Relaxed crystal structures

RbPt3B (P6/mmm), relaxed in r2SCAN:
{"group": "P6/mmm", "cell": {"a": 5.79, "c": 5.662}, "sites": [["Rb", "1a", 0, 0, 0], ["Rb", "1b", 0, 0, 0.5], ["Pt", "6i", 0.5, 0, 0.2525], ["B", "2c", "1/3", "2/3", 0]]}

RbPt2B2 (I4/mmm), relaxed in r2SCAN:
{"group": "I4/mmm", "cell": {"a": 3.967, "c": 12.598}, "sites": [["Rb", "2a", 0, 0, 0], ["Pt", "4d", 0, 0.5, 0.25], ["B", "4e", 0, 0, 0.3131]]}

BaPt2B2 (I4/mmm), relaxed in r2SCAN:
{"group": "I4/mmm", "cell": {"a": 3.817, "c": 12.187}, "sites": [["Ba", "2a", 0, 0, 0], ["Pt", "4d", 0, 0.5, 0.25], ["B", "4e", 0, 0, 0.3386]]}

RbPt2B2 (C2/m), relaxed in PBEsol:
{"group": "C2/m", "cell": {"a": 5.175, "b": 6.585, "c": 6.608, "beta": 112.24}, "sites": [["Rb", "2c", 0, 0, 0.5], ["Pt", "4g", 0, 0.2935, 0], ["B", "4i", 0.1836, 0, 0.0126]]}

RbPt2B (P4/mmm), relaxed in PBEsol:
{"group": "P4/mmm", "cell": {"a": 4.028, "c": 5.664}, "sites": [["Rb", "1d", 0.5, 0.5, 0.5], ["Pt", "2f", 0, 0.5, 0], ["B", "1a", 0, 0, 0]]}

LiPt2B2 (I4/mmm), relaxed in PBEsol:
{"group": "I4/mmm", "cell": {"a": 3.803, "c": 8.007}, "sites": [["Li", "2a", 0, 0, 0], ["Pt", "4d", 0, 0.5, 0.25], ["B", "4e", 0, 0, 0.3918]]}

RbPt2B2 (C2/m), relaxed in r2SCAN:
{"group": "C2/m", "cell": {"a": 5.192, "b": 6.602, "c": 6.658, "beta": 111.83}, "sites": [["Rb", "2c", 0, 0, 0.5], ["Pt", "4g", 0, 0.294, 0], ["B", "4i", 0.1829, 0, 0.012]]}

CaPt2B2 (C2/m), relaxed in PBEsol:
{"group": "C2/m", "cell": {"a": 5.168, "b": 6.624, "c": 5.607, "beta": 118.71}, "sites": [["Ca", "2c", 0, 0, 0.5], ["Pt", "4g", 0, 0.2962, 0], ["B", "4i", 0.1935, 0, 0.0454]]}
